Relaxed structures: Cmcm CrB(111) on Fm-3m Cu(100)

3 cells of CrB(111) on 8 of Cu(100), with [11-2] along [011]; the film is strained by +3.3% and −0.5% in the plane and −0.1% along its normal. The learned potential PET-MAD placed the film on the substrate, for up to three pairs of terminations. DFT then relaxed up to 6 Å on each side of the interface, with the rest of the substrate held and the rest of the film rigid, and the same atoms of each slab alone.

The interface (36 B, 36 Cr and 56 Cu atoms), relaxed in r2SCAN+rVV10:
128
Lattice="-5.0479 0 0 -2.5239 -10.0957 0 0 0 35.84" pbc="T T F"
Cu -5.048 -7.573 6.552
Cu -2.524 -7.573 6.552
Cu -5.048 -5.049 6.552
Cu -2.524 -5.049 6.552
Cu -5.048 -2.525 6.552
Cu -2.524 -2.525 6.552
Cu -2.524 -0.001 6.552
Cu 0 -0.001 6.552
Cu -6.311 -8.835 8.27
Cu -3.787 -8.835 8.27
Cu -6.311 -6.311 8.27
Cu -3.787 -6.311 8.27
Cu -3.787 -3.787 8.27
Cu -1.263 -3.787 8.27
Cu -3.787 -1.263 8.27
Cu -1.263 -1.263 8.27
Cu -5.047 -7.571 10.047
Cu -2.523 -7.571 10.047
Cu -5.047 -5.047 10.047
Cu -2.523 -5.047 10.047
Cu -5.047 -2.523 10.047
Cu -2.523 -2.523 10.047
Cu -2.523 0.001 10.047
Cu 0.001 0.001 10.047
Cu -6.31 -8.834 11.801
Cu -3.786 -8.834 11.801
Cu -6.31 -6.31 11.801
Cu -3.786 -6.31 11.801
Cu -3.786 -3.786 11.801
Cu -1.262 -3.786 11.801
Cu -3.786 -1.262 11.801
Cu -1.262 -1.262 11.801
Cu -5.053 -2.507 13.548
Cu -7.543 -10.082 13.592
Cu -5.01 -10.082 13.591
Cu -5.051 -7.587 13.601
Cu -2.535 -7.593 13.584
Cu -5.08 -5.068 13.563
Cu -2.553 -5.058 13.563
Cu -2.517 -2.515 13.563
Cu -6.395 -6.334 15.329
Cu -3.853 -3.779 15.273
Cu -1.287 -3.783 15.311
Cu -3.733 -1.258 15.313
Cu -6.263 -8.845 15.416
Cu -3.724 -8.84 15.423
Cu -3.83 -6.308 15.368
Cu -1.199 -1.261 15.373
Cu -2.524 -2.466 17.013
Cu -5.039 -7.609 17.111
Cu -5.261 -5.133 17.102
Cu -2.685 -4.889 17.085
Cu -4.879 -0.107 17.098
Cu -4.984 -2.691 17.224
Cu -2.553 -7.412 17.299
Cu -2.371 -0.008 17.368
B -5.702 -6.697 18.786
B -3.142 -3.422 18.759
B -3.158 -10.083 18.892
Cr -6.471 -8.789 19.122
Cr -3.966 -5.463 19.144
Cr -1.432 -2.028 19.146
B -2.275 -6.822 19.406
Cr -1.517 -4.762 19.436
B -4.795 -3.461 19.359
Cr -4.027 -1.381 19.392
Cr -4.051 -8.117 19.453
B -2.267 -0.075 19.47
B -2.349 -8.032 20.799
B -4.879 -4.665 20.79
B -2.361 -1.303 20.808
Cr -3.148 -3.384 20.943
Cr -5.669 -6.749 20.966
Cr -0.615 -0.013 20.992
Cr -5.695 -9.42 21.342
Cr -3.167 -6.063 21.335
Cr -5.687 -2.698 21.312
B -3.959 -8.112 21.526
B -1.439 -4.745 21.514
B -3.971 -1.386 21.501
B -4.018 -9.388 22.774
B -6.538 -6.023 22.766
B -4.017 -2.661 22.759
Cr -2.285 -8.07 22.924
Cr -4.809 -4.702 22.918
Cr -2.289 -1.34 22.92
Cr -4.839 -7.405 23.339
Cr -2.315 -4.04 23.339
Cr -4.839 -0.675 23.339
B -5.63 -9.464 23.497
B -3.106 -6.098 23.497
B -5.63 -2.733 23.497
B -3.166 -7.386 24.747
B -5.69 -4.021 24.747
B -3.166 -0.655 24.747
Cr -3.958 -9.444 24.907
Cr -6.482 -6.078 24.907
Cr -3.958 -2.713 24.907
Cr -6.515 -8.759 25.3
Cr -3.991 -5.393 25.3
Cr -1.467 -2.028 25.3
B -4.778 -7.452 25.459
B -2.254 -4.087 25.459
B -4.778 -0.721 25.459
B -4.844 -8.721 26.715
B -2.32 -5.356 26.715
B -4.844 -1.99 26.715
Cr -3.103 -7.428 26.924
Cr -5.627 -4.063 26.924
Cr -3.103 -0.697 26.924
Cr -3.137 -10.086 27.227
Cr -5.661 -6.721 27.227
Cr -3.137 -3.356 27.227
B -6.449 -8.82 27.422
B -3.925 -5.455 27.422
B -1.402 -2.09 27.422
Cr -4.769 -8.734 28.786
Cr -2.245 -5.369 28.786
Cr -4.769 -2.004 28.786
B -6.551 -10.018 28.902
B -4.027 -6.653 28.902
B -1.504 -3.288 28.902
Cr -2.298 -8.025 29.06
Cr -4.822 -4.659 29.06
Cr -2.298 -1.294 29.06
B -3.167 -10.071 29.369
B -5.691 -6.706 29.369
B -3.167 -3.341 29.369

The strained slab of Cmcm CrB(111) alone (36 B and 36 Cr atoms), relaxed in r2SCAN+rVV10:
72
Lattice="-5.0479 0 0 -2.5239 -10.0957 0 0 0 24" pbc="T T F"
B -5.639 -6.786 6.729
B -3.115 -3.421 6.729
B -0.591 -0.055 6.729
Cr -6.492 -8.839 7.059
Cr -3.968 -5.474 7.059
Cr -1.444 -2.108 7.059
B -2.256 -6.851 7.171
B -4.78 -3.486 7.171
B -2.256 -0.121 7.171
Cr -4.031 -8.154 7.313
Cr -1.507 -4.788 7.313
Cr -4.031 -1.423 7.313
B -2.362 -8.042 8.67
B -4.886 -4.677 8.67
B -2.362 -1.312 8.67
Cr -5.674 -6.777 8.884
Cr -3.15 -3.412 8.884
Cr -0.626 -0.046 8.884
Cr -5.697 -9.431 9.176
Cr -3.173 -6.066 9.176
Cr -5.697 -2.701 9.176
B -3.968 -8.128 9.392
B -1.444 -4.763 9.392
B -3.968 -1.398 9.392
B -4.027 -9.4 10.65
B -6.551 -6.035 10.65
B -4.027 -2.669 10.65
Cr -2.295 -8.083 10.799
Cr -4.819 -4.718 10.799
Cr -2.295 -1.353 10.799
Cr -4.849 -7.418 11.219
Cr -2.326 -4.053 11.219
Cr -4.849 -0.688 11.219
B -5.64 -9.476 11.377
B -3.116 -6.111 11.377
B -5.64 -2.746 11.377
B -3.177 -7.399 12.627
B -5.701 -4.034 12.627
B -3.177 -0.668 12.627
Cr -3.969 -9.456 12.788
Cr -6.493 -6.091 12.788
Cr -3.969 -2.726 12.788
Cr -6.526 -8.771 13.181
Cr -4.002 -5.406 13.181
Cr -1.478 -2.041 13.181
B -4.789 -7.465 13.34
B -2.265 -4.1 13.34
B -4.789 -0.734 13.34
B -4.854 -8.734 14.595
B -2.33 -5.369 14.595
B -4.854 -2.003 14.595
Cr -3.114 -7.441 14.804
Cr -5.638 -4.075 14.804
Cr -3.114 -0.71 14.804
Cr -5.671 -6.734 15.107
Cr -3.147 -3.369 15.107
Cr -0.623 -0.004 15.107
B -6.46 -8.833 15.302
B -3.936 -5.468 15.302
B -1.412 -2.103 15.302
Cr -4.779 -8.747 16.666
Cr -2.255 -5.382 16.666
Cr -4.779 -2.017 16.666
B -6.562 -10.031 16.782
B -4.038 -6.666 16.782
B -1.514 -3.3 16.782
Cr -2.309 -8.037 16.94
Cr -4.833 -4.672 16.94
Cr -2.309 -1.307 16.94
B -3.177 -10.084 17.249
B -5.701 -6.719 17.249
B -3.177 -3.354 17.249
